Relaxed surfaces of Mn3Co2As5 (R-3m)

Miller indices refer to the conventional cell with roughly a = 3.7 Å, c = 40.2 Å. A slab's termination, or an adsorbate's site, needn't be the most stable one. Unless it was free, the lattice is the bulk crystal's, which may come from another functional.

A (01-12) slab (15 As, 6 Co and 9 Mn atoms, net moment 32.6 μB), relaxed in RPBE with the first 12 atoms held:
30
Lattice="3.7231 0 0 0 13.6734 0 0 0 23.9553" pbc="T T F"
As 1.862 9.11 10.324
As 0 3.043 10.447
As 1.862 0.617 11.149
Mn 0 7.449 11.148
Co 0 10.092 11.569
As 1.862 5.823 11.978
Mn 0 12.66 11.978
Co 0 1.554 12.386
Mn 0 4.196 12.807
As 1.862 11.029 12.806
As 0 8.603 13.508
As 1.862 2.536 13.631
As 0 9.662 7.258
As 0 1.193 8.035
Mn 1.862 7.978 8.052
Co 1.862 10.538 8.489
As 0 6.354 8.781
Mn 1.862 13.231 8.788
Co 1.862 2.029 9.327
As 0 11.624 9.536
Mn 1.862 4.733 9.62
Mn 1.862 6.913 14.335
As 0 0.022 14.419
Co 1.862 9.617 14.628
As 0 5.292 15.174
Mn 1.862 12.088 15.167
Co 1.862 1.108 15.466
Mn 1.862 3.668 15.903
As 0 10.453 15.92
As 0 1.984 16.698

A (01-12) slab (15 As, 6 Co and 9 Mn atoms, net moment 32.5 μB), relaxed in RPBE with the first 16 atoms held:
30
Lattice="3.7231 0 0 0 13.6734 0 0 0 23.9553" pbc="T T F"
As 0 9.662 6.008
As 0 1.193 6.785
Mn 1.862 7.978 6.802
Co 1.862 10.538 7.239
As 0 6.354 7.531
Mn 1.862 13.231 7.538
Co 1.862 2.029 8.077
As 0 11.624 8.286
Mn 1.862 4.733 8.37
As 1.862 9.11 9.074
As 0 3.043 9.197
As 1.862 0.617 9.899
Mn 0 7.449 9.898
Co 0 10.092 10.319
As 1.862 5.823 10.728
Mn 0 12.66 10.728
Co 0 1.541 11.13
As 1.862 11.083 11.49
Mn 0 4.233 11.561
As 1.862 2.562 12.281
As 0 8.589 12.311
As 0 0.037 13.144
Mn 1.862 6.92 13.087
Co 1.862 9.672 13.336
As 0 5.314 13.921
Mn 1.862 12.12 13.887
Co 1.862 1.146 14.145
Mn 1.862 3.678 14.598
As 0 10.49 14.638
As 0 2 15.392

A (01-12) slab with H added as an adsorbate (30 As, 12 Co, 1 H and 18 Mn atoms, net moment 65.5 μB), relaxed in RPBE with the first 32 atoms held:
61
Lattice="7.4462 0 0 0 13.6734 0 0 0 23.9553" pbc="T T F"
As 0 9.662 6.008
As 3.723 9.662 6.008
As 0 1.193 6.785
As 3.723 1.193 6.785
Mn 1.862 7.978 6.802
Mn 5.585 7.978 6.802
Co 1.862 10.538 7.239
Co 5.585 10.538 7.239
As 0 6.354 7.531
As 3.723 6.354 7.531
Mn 1.862 13.231 7.538
Mn 5.585 13.231 7.538
Co 1.862 2.029 8.077
Co 5.585 2.029 8.077
As 0 11.624 8.286
As 3.723 11.624 8.286
Mn 1.862 4.733 8.37
Mn 5.585 4.733 8.37
As 1.862 9.11 9.074
As 5.585 9.11 9.074
As 0 3.043 9.197
As 3.723 3.043 9.197
As 1.862 0.617 9.899
As 5.585 0.617 9.899
Mn 0 7.449 9.898
Mn 3.723 7.449 9.898
Co 0 10.092 10.319
Co 3.723 10.092 10.319
As 1.862 5.823 10.728
As 5.585 5.823 10.728
Mn 0 12.66 10.728
Mn 3.723 12.66 10.728
Co 3.728 1.54 11.118
Co 7.441 1.54 11.118
As 1.862 11.106 11.513
As 5.585 11.086 11.491
Mn 0.018 4.21 11.59
Mn 3.705 4.21 11.59
As 1.862 2.485 12.325
As 5.585 2.53 12.3
As 0.002 8.594 12.314
As 3.721 8.594 12.313
As 3.744 0.066 13.118
As 7.426 0.066 13.118
Mn 1.862 6.924 13.089
Mn 5.585 6.901 13.095
Co 1.862 9.689 13.347
Co 5.585 9.674 13.34
As 0.027 5.311 13.936
As 3.696 5.311 13.937
Mn 5.585 12.126 13.884
Mn 1.861 12.149 13.963
Co 5.585 1.137 14.183
Co 1.862 1.029 14.277
Mn 1.862 3.602 14.601
Mn 5.585 3.706 14.581
As -0.001 10.491 14.629
As 3.724 10.492 14.629
H 1.862 13.446 15.258
As 3.757 2.028 15.445
As 7.413 2.028 15.445

A (01-12) slab with S added as an adsorbate (30 As, 12 Co, 18 Mn and 1 S atoms, net moment 65.3 μB), relaxed in RPBE with the first 32 atoms held:
61
Lattice="7.4462 0 0 0 13.6734 0 0 0 23.9553" pbc="T T F"
As 0 9.662 6.008
As 3.723 9.662 6.008
As 0 1.193 6.785
As 3.723 1.193 6.785
Mn 1.862 7.978 6.802
Mn 5.585 7.978 6.802
Co 1.862 10.538 7.239
Co 5.585 10.538 7.239
As 0 6.354 7.531
As 3.723 6.354 7.531
Mn 1.862 13.231 7.538
Mn 5.585 13.231 7.538
Co 1.862 2.029 8.077
Co 5.585 2.029 8.077
As 0 11.624 8.286
As 3.723 11.624 8.286
Mn 1.862 4.733 8.37
Mn 5.585 4.733 8.37
As 1.862 9.11 9.074
As 5.585 9.11 9.074
As 0 3.043 9.197
As 3.723 3.043 9.197
As 1.862 0.617 9.899
As 5.585 0.617 9.899
Mn 0 7.449 9.898
Mn 3.723 7.449 9.898
Co 0 10.092 10.319
Co 3.723 10.092 10.319
As 1.862 5.823 10.728
As 5.585 5.823 10.728
Mn 0 12.66 10.728
Mn 3.723 12.66 10.728
Co 3.725 1.537 11.122
Co 7.444 1.537 11.122
As 1.862 11.112 11.533
As 5.585 11.104 11.481
Mn 0.029 4.204 11.597
Mn 3.694 4.204 11.597
As 5.585 2.525 12.29
As 0 8.575 12.297
As 3.723 8.575 12.297
As 1.862 2.453 12.351
As 3.74 0.069 13.13
As 7.43 0.069 13.13
Mn 1.862 6.927 13.062
Mn 5.585 6.901 13.08
Co 1.862 9.651 13.336
Co 5.585 9.679 13.302
As 0.035 5.35 13.935
As 3.688 5.35 13.935
Mn 5.585 12.125 13.925
Mn 1.862 12.121 13.997
Co 5.585 1.169 14.194
Co 1.862 1.06 14.368
Mn 5.585 3.765 14.511
Mn 1.862 3.645 14.588
As 0.002 10.421 14.593
As 3.721 10.421 14.593
As 3.797 2.107 15.461
As 7.372 2.107 15.461
S 1.862 13.158 15.928

A (01-12) slab (30 As, 12 Co and 18 Mn atoms, net moment 65.6 μB), relaxed in RPBE with the first 32 atoms held:
60
Lattice="7.4462 0 0 0 13.6734 0 0 0 23.9553" pbc="T T F"
As 0 9.662 6.008
As 3.723 9.662 6.008
As 0 1.193 6.785
As 3.723 1.193 6.785
Mn 1.862 7.978 6.802
Mn 5.585 7.978 6.802
Co 1.862 10.538 7.239
Co 5.585 10.538 7.239
As 0 6.354 7.531
As 3.723 6.354 7.531
Mn 1.862 13.231 7.538
Mn 5.585 13.231 7.538
Co 1.862 2.029 8.077
Co 5.585 2.029 8.077
As 0 11.624 8.286
As 3.723 11.624 8.286
Mn 1.862 4.733 8.37
Mn 5.585 4.733 8.37
As 1.862 9.11 9.074
As 5.585 9.11 9.074
As 0 3.043 9.197
As 3.723 3.043 9.197
As 1.862 0.617 9.899
As 5.585 0.617 9.899
Mn 0 7.449 9.898
Mn 3.723 7.449 9.898
Co 0 10.092 10.319
Co 3.723 10.092 10.319
As 1.862 5.823 10.728
As 5.585 5.823 10.728
Mn 0 12.66 10.728
Mn 3.723 12.66 10.728
Co 3.725 1.543 11.127
Co 7.445 1.543 11.127
As 1.862 11.084 11.492
As 5.585 11.084 11.492
Mn 0.001 4.224 11.566
Mn 3.722 4.224 11.566
As 1.862 2.538 12.292
As 5.585 2.544 12.293
As 0 8.593 12.308
As 3.723 8.593 12.308
Mn 1.862 6.92 13.092
Mn 5.585 6.92 13.092
As 0.001 0.031 13.154
As 3.722 0.031 13.154
Co 1.862 9.668 13.339
Co 5.585 9.668 13.34
As 3.724 5.308 13.923
As 7.445 5.308 13.923
Mn 1.862 12.114 13.9
Mn 5.585 12.112 13.9
Co 1.862 1.144 14.172
Co 5.585 1.139 14.164
Mn 1.862 3.674 14.608
Mn 5.585 3.672 14.609
As 0.001 10.478 14.64
As 3.722 10.478 14.64
As 3.725 1.988 15.404
As 7.444 1.988 15.404
